Relaxed surfaces of MgTi3N4 (Pm-3m)

Miller indices refer to the conventional cell with roughly a = 4.2 Å. A slab's termination, or an adsorbate's site, needn't be the most stable one. Unless it was free, the lattice is the bulk crystal's, which may come from another functional.

A (100) slab (3 Mg, 12 N and 9 Ti atoms), relaxed in r2SCAN with the first 8 atoms held:
24
Lattice="4.233 0 0 0 4.233 0 0 0 25.2826" pbc="T T F"
Mg 0 0 11.583
N 2.117 0 11.583
N 0 2.117 11.583
Ti 2.117 2.117 11.583
N 0 0 13.7
Ti 2.117 0 13.7
Ti 0 2.117 13.7
N 2.117 2.117 13.7
Mg 0 0 7.252
N 2.117 0 7.355
N 0 2.117 7.355
Ti 2.117 2.117 7.471
Ti 2.117 0 9.433
Ti 0 2.117 9.433
N 2.117 2.117 9.449
N 0 0 9.471
Mg 0 0 15.805
N 2.117 0 15.843
N 0 2.117 15.843
Ti 2.117 2.117 15.835
Ti 2.117 0 17.818
Ti 0 2.117 17.818
N 0 0 18.002
N 2.117 2.117 17.993
